Relaxed surfaces of LiRhO2 (Fd-3m)

Miller indices refer to the conventional cell with roughly a = 8.4 Å. A slab's termination, or an adsorbate's site, needn't be the most stable one. Unless it was free, the lattice is the bulk crystal's, which may come from another functional.

A (100) slab (12 Li, 24 O and 12 Rh atoms), relaxed in r2SCAN+rVV10:
48
Lattice="5.9716 0 0 0 5.9716 0 0 0 25.0055" pbc="T T F"
Rh 1.493 1.461 7.192
Rh 1.493 4.511 7.192
O 0.102 0 7.255
O 2.884 0 7.255
Li 4.479 1.414 7.271
O 0.055 2.986 7.274
O 2.931 2.986 7.274
Li 4.479 4.558 7.271
O 1.493 1.599 9.168
O 1.493 4.373 9.168
Li 3.016 0 9.27
Li 5.942 0 9.27
Rh 0.004 2.986 9.304
Rh 2.982 2.986 9.304
O 4.479 1.585 9.403
O 4.479 4.387 9.403
Rh 4.479 1.494 11.447
O 3.055 2.986 11.401
O 5.902 2.986 11.401
Rh 4.479 4.477 11.447
O 3.06 0 11.494
O 5.897 0 11.494
Li 1.493 1.506 11.517
Li 1.493 4.465 11.517
O 4.479 1.418 13.512
Li 0.013 2.986 13.489
Li 2.972 2.986 13.489
O 4.479 4.553 13.512
Rh 0.002 0 13.559
Rh 2.984 0 13.559
O 1.493 1.424 13.604
O 1.493 4.548 13.604
O 0.092 0 15.602
O 2.894 0 15.602
Rh 1.493 1.496 15.702
Li 4.479 1.463 15.736
Rh 1.493 4.475 15.702
Li 4.479 4.509 15.736
O 0.106 2.986 15.837
O 2.88 2.986 15.837
Li 3.065 0 17.734
Li 5.893 0 17.734
O 1.493 1.548 17.731
O 1.493 4.424 17.731
O 4.479 1.595 17.75
Rh 3.018 2.986 17.813
Rh 5.939 2.986 17.813
O 4.479 4.376 17.75

A (100) slab (20 Li, 40 O and 20 Rh atoms), relaxed in r2SCAN+rVV10 with the first 32 atoms held:
80
Lattice="5.9716 0 0 0 5.9716 0 0 0 33.4507" pbc="T T F"
O 4.479 1.416 13.504
O 4.479 4.556 13.504
Rh 0 0 13.558
Rh 2.986 0 13.558
O 1.493 1.416 13.613
Li 0 2.986 13.558
Li 2.986 2.986 13.558
O 1.493 4.556 13.613
O 0.077 0 15.615
O 2.909 0 15.615
Rh 1.493 1.493 15.67
Li 4.479 1.493 15.67
O 0.077 2.986 15.724
O 2.909 2.986 15.724
Rh 1.493 4.479 15.67
Li 4.479 4.479 15.67
O 1.493 1.57 17.726
O 1.493 4.402 17.726
Li 0 0 17.781
Li 2.986 0 17.781
O 4.479 1.57 17.836
Rh 0 2.986 17.781
Rh 2.986 2.986 17.781
O 4.479 4.402 17.836
O 3.063 2.986 19.838
O 5.894 2.986 19.838
O 3.063 0 19.947
O 5.894 0 19.947
Li 1.493 1.493 19.892
Rh 4.479 1.493 19.892
Li 1.493 4.479 19.892
Rh 4.479 4.479 19.892
Rh 1.493 1.461 7.192
Rh 1.493 4.511 7.192
O 0.102 0 7.256
O 2.884 0 7.256
Li 4.479 1.415 7.272
O 0.055 2.986 7.273
O 2.931 2.986 7.273
Li 4.479 4.557 7.272
O 1.493 1.598 9.168
O 1.493 4.373 9.168
Li 3.015 0 9.27
Li 5.942 0 9.27
Rh 0.004 2.986 9.303
Rh 2.982 2.986 9.303
O 4.479 1.585 9.402
O 4.479 4.387 9.402
Rh 4.479 1.495 11.445
O 3.056 2.986 11.402
O 5.902 2.986 11.402
Rh 4.479 4.476 11.445
O 3.058 0 11.498
O 5.9 0 11.498
Li 1.493 1.519 11.518
Li 1.493 4.453 11.518
Li 0.026 2.986 21.933
Li 2.96 2.986 21.933
Rh 0.002 0 22.005
Rh 2.984 0 22.005
O 1.493 1.423 22.049
O 4.479 1.421 21.953
O 1.493 4.549 22.049
O 4.479 4.551 21.953
O 0.092 0 24.049
O 2.894 0 24.049
Rh 1.493 1.497 24.147
Rh 1.493 4.475 24.147
Li 4.479 1.463 24.181
Li 4.479 4.508 24.181
O 0.105 2.986 24.282
O 2.88 2.986 24.282
Li 3.064 0 26.179
Li 5.894 0 26.179
O 1.493 1.548 26.178
O 4.479 1.595 26.195
O 1.493 4.423 26.178
O 4.479 4.376 26.195
Rh 3.018 2.986 26.259
Rh 5.939 2.986 26.259
